Relaxed point defects in K2SnSe2 (P21/c)

Each is one defect in a periodic cell, named by the atoms that it adds and removes. Nearby atoms may have rearranged, and its site needn't be the most stable one. Unless it was free, the lattice is the bulk crystal's, which may come from another functional.

Cu in place of one Sn atom (CuK24Se24Sn11, charge +1), loosely relaxed in HSE06:
60
Lattice="2.1859 8.212 -7.8397 10.5392 -8.212 -0.1267 -8.3533 -8.212 -7.7131" pbc="T T T"
Se 2.333 -7.777 -13.907
Se -1.168 -4.004 -13.088
Sn -3.457 -5.344 -12.55
Sn 7.056 -5.297 -12.422
K 2.816 -10.391 -11.974
K -4.109 -1.099 -12.003
K 2.787 -2.081 -11.934
K -0.022 1.252 -11.783
K -0.035 -6.983 -11.628
K 3.645 -5.957 -11.57
Sn -1.173 -3.151 -10.67
Se 7.655 -3.888 -10.234
Se 1.226 3.754 -10.105
Se 1.27 -12.633 -9.961
Se -3.369 -4.233 -10.048
Se 1.018 -4.113 -9.859
Se 4.284 -8.514 -9.79
Se -1.617 -0.8 -9.638
Se 4.231 -0.274 -9.614
Se -2.267 -7.727 -9.365
Cu 6.491 -8.407 -8.956
Sn 6.024 1.314 -8.446
K 1.839 -10.053 -8.103
Sn -4.521 -6.986 -8.124
K 1.644 6.318 -8.077
K 5.434 5.322 -7.966
K 5.318 -11.122 -7.857
K 8.978 -5.722 -7.912
K 5.606 -2.765 -7.876
K 1.867 -1.747 -7.883
K 2.475 1.964 -7.781
K -1.133 -13.365 -7.697
K 2.562 -14.459 -7.635
K -1.078 -5.291 -7.558
K 3.164 -6.527 -7.471
Sn -1.587 -9.373 -7.401
Sn 8.836 -1.075 -7.388
Sn -1.609 -1.405 -6.761
Se 6.825 -8.155 -6.614
Se 6.61 -0.124 -6.265
Se 0.279 -7.848 -6.167
Se -3.81 -8.63 -6.146
Se 0.252 0.346 -6.015
Se 3.022 4.453 -5.79
Se 3.186 -3.752 -5.708
Se 3.013 -11.887 -5.606
Se -3.426 -4.383 -5.541
Se 7.294 -4.241 -5.507
Sn 5.055 -5.201 -4.442
K 4.549 -9.314 -4.058
K 0.805 -2.2 -3.998
K 4.422 -1.087 -3.986
K 8.333 -6.964 -3.939
K 1.544 -5.989 -3.823
K 1.501 2.257 -3.687
Sn -2.815 -2.941 -3.37
Sn 7.792 -2.799 -3.31
Se 5.49 -3.674 -2.3
Se 6.109 -7.755 -1.681
Se 1.996 -0.284 -1.677

Cu in place of one Sn atom (CuK24Se24Sn11, charge -1), relaxed in HSE06:
60
Lattice="2.1859 8.212 -7.8397 10.5392 -8.212 -0.1267 -8.3533 -8.212 -7.7131" pbc="T T T"
Se 2.352 -7.874 -14.004
Se -1.123 -4.549 -13.31
Sn 7.129 -5.333 -12.347
Sn -3.384 -5.343 -12.162
K 2.838 -10.442 -11.988
K 2.907 -2.195 -11.926
K -3.963 -1.141 -11.716
K 0.026 1.111 -11.675
K 0.072 -7.093 -11.625
K 3.72 -6.066 -11.613
Sn -0.521 -2.936 -11.238
Se 7.585 -3.754 -10.234
Se -2.781 -3.77 -10.093
Se 1.245 -12.688 -10.007
Se 1.358 -4.445 -9.989
Se 1.223 3.775 -10.022
Se 4.099 -8.604 -9.757
Se 4.129 -0.301 -9.576
Se 8.248 0.407 -9.541
Se -2.199 -7.825 -9.378
Se -2.029 0.104 -9.435
Cu 6.197 -8.076 -8.784
Sn 5.983 1.275 -8.436
Sn -4.475 -7.005 -8.262
K 1.828 -10.127 -8.064
K 1.613 -1.858 -8.013
K 1.745 6.249 -7.987
K 5.521 -11.112 -7.891
K 9.069 -5.472 -7.905
K 5.431 -2.834 -7.885
K -1.11 -13.446 -7.758
K 5.481 5.247 -7.839
K 2.607 -14.505 -7.678
K -0.996 -5.222 -7.747
K 2.486 1.953 -7.678
K 3.04 -6.439 -7.618
Sn 8.81 -1.157 -7.443
Sn -1.603 -9.388 -7.288
Sn -1.822 -1.101 -7.103
Se 6.492 -8.175 -6.357
Se 6.571 -0.237 -6.301
Se -3.878 -8.553 -6.167
Se 0.277 -7.854 -6.132
Se 0.183 0.413 -6.012
Se 3.098 -11.978 -5.688
Se 3.08 -3.73 -5.658
Se 3.122 4.419 -5.647
Se -3.322 -4.451 -5.452
Se 7.177 -4.286 -5.506
Sn 4.948 -5.209 -4.388
K 4.426 -9.304 -4.08
K 0.636 -2.151 -4.088
K 8.29 -7.027 -3.987
K 4.377 -1.085 -3.997
K 1.483 -5.978 -3.777
K 1.516 2.2 -3.713
Sn 7.778 -2.825 -3.356
Sn -2.827 -2.902 -3.329
Se 5.489 -3.636 -2.28
Se 2.01 -0.362 -1.696

Cu in place of one Sn atom (CuK24Se24Sn11, atomic moments summing to 0.8 μB), relaxed in HSE06:
60
Lattice="2.1859 8.212 -7.8397 10.5392 -8.212 -0.1267 -8.3533 -8.212 -7.7131" pbc="T T T"
Se 2.36 -7.882 -13.973
Se -1.093 -4.473 -13.268
Sn 7.129 -5.317 -12.377
Sn -3.363 -5.32 -12.164
K 2.829 -10.457 -11.991
K 2.886 -2.176 -11.933
K -3.933 -1.179 -11.778
K 3.697 -6 -11.653
K -0.003 1.107 -11.667
K 0.049 -7.089 -11.639
Sn -0.547 -2.926 -11.156
Se 7.567 -3.784 -10.23
Se -2.821 -3.762 -10.06
Se 1.257 -12.676 -10.016
Se 1.337 -4.448 -9.98
Se 1.195 3.752 -9.992
Se 4.08 -8.533 -9.708
Se 4.157 -0.304 -9.595
Se -2.211 -7.802 -9.393
Se -2.191 0.212 -9.343
Cu 6.111 -8.077 -8.767
Sn 6.02 1.26 -8.47
Sn -4.482 -7.025 -8.246
K 1.79 -10.137 -8.039
K 1.731 -1.884 -7.994
K 1.757 6.258 -7.984
K 5.496 -11.231 -7.9
K 9.189 -5.348 -7.877
K 5.461 -2.817 -7.883
K 5.484 5.24 -7.852
K -1.115 -13.458 -7.757
K 2.588 -14.515 -7.688
K -1.038 -5.231 -7.733
K 2.539 1.941 -7.667
K 2.835 -6.327 -7.629
Sn 8.813 -1.139 -7.436
Sn -1.62 -9.371 -7.317
Sn -1.677 -1.198 -7.154
Se 6.576 -8.307 -6.475
Se 6.579 -0.213 -6.306
Se -3.879 -8.571 -6.158
Se 0.253 -7.855 -6.128
Se 0.18 0.387 -6.041
Se 3.098 -11.964 -5.701
Se 3.084 -3.717 -5.634
Se 3.12 4.418 -5.636
Se 7.178 -4.293 -5.531
Se -3.307 -4.448 -5.448
Sn 4.948 -5.196 -4.393
K 4.409 -9.32 -4.071
K 8.286 -6.997 -4.012
K 0.643 -2.161 -4.047
K 4.393 -1.084 -3.99
K 1.468 -5.984 -3.766
K 1.522 2.185 -3.707
Sn 7.773 -2.837 -3.37
Sn -2.847 -2.927 -3.297
Se 5.492 -3.654 -2.284
Se 6.097 -7.822 -1.727
Se 2.013 -0.363 -1.695
